Relaxed crystal structures

FePO4 (Fddd), relaxed in r2SCAN:
{"group": "Fddd", "origin": 1, "cell": {"a": 14.537, "b": 14.203, "c": 10.778}, "sites": [["Fe", "16e", 0.1572, 0, 0], ["P", "16f", 0, 0.1666, 0], ["O", "32h", 0.0841, 0.1048, -0.0281], ["O", "32h", 0.2313, 0.0206, 0.1377]]}

FePO4 (Pna21), relaxed in r2SCAN:
{"group": "Pna2_1", "cell": {"a": 10.161, "b": 8.506, "c": 5.283}, "sites": [["Fe", "4a", 0.1755, 0.0488, 0.25], ["P", "4a", 0.3697, 0.3427, 0.2504], ["O", "4a", 1.0199, 0.1619, 0.2207], ["O", "4a", 0.3162, 0.1807, 0.1788], ["O", "4a", 0.1884, -0.0301, 0.5769], ["O", "4a", 0.1685, 0.8803, 0.025]]}

SbPO4 (Fddd), relaxed in r2SCAN:
{"group": "Fddd", "origin": 1, "cell": {"a": 10.072, "b": 15.328, "c": 12.284}, "sites": [["Sb", "16e", 0.2358, 0, 0], ["P", "16f", 0, 0.1499, 0], ["O", "32h", 0.109, 0.0908, -0.0511], ["O", "32h", 0.191, 0.0442, 0.1603]]}

Sn2P2O7 (Fdd2), relaxed in r2SCAN:
{"group": "Fdd2", "cell": {"a": 8.861, "b": 10.456, "c": 16.703}, "sites": [["Sn", "16b", -0.0067, 0.2731, 0.0672], ["P", "16b", 0.1615, 0.0015, 0.011], ["O", "8a", 0, 0, -0.0339], ["O", "16b", 0.2757, 0.0067, -0.0565], ["O", "16b", 0.1622, 0.1197, 0.0639], ["O", "16b", 0.1728, -0.1221, 0.0592]]}

Sn2P2O7 (I41md), relaxed in r2SCAN:
{"group": "I4_1md", "cell": {"a": 10.211, "c": 16.679}, "sites": [["Sn", "8b", 0, 0.2277, 0], ["P", "8b", 0, 0.1408, 0.8082], ["O", "4a", 0, 0, 0.855], ["O", "8b", 0, 0.2417, 0.8748], ["O", "16c", 0.124, 0.1436, 0.758]]}
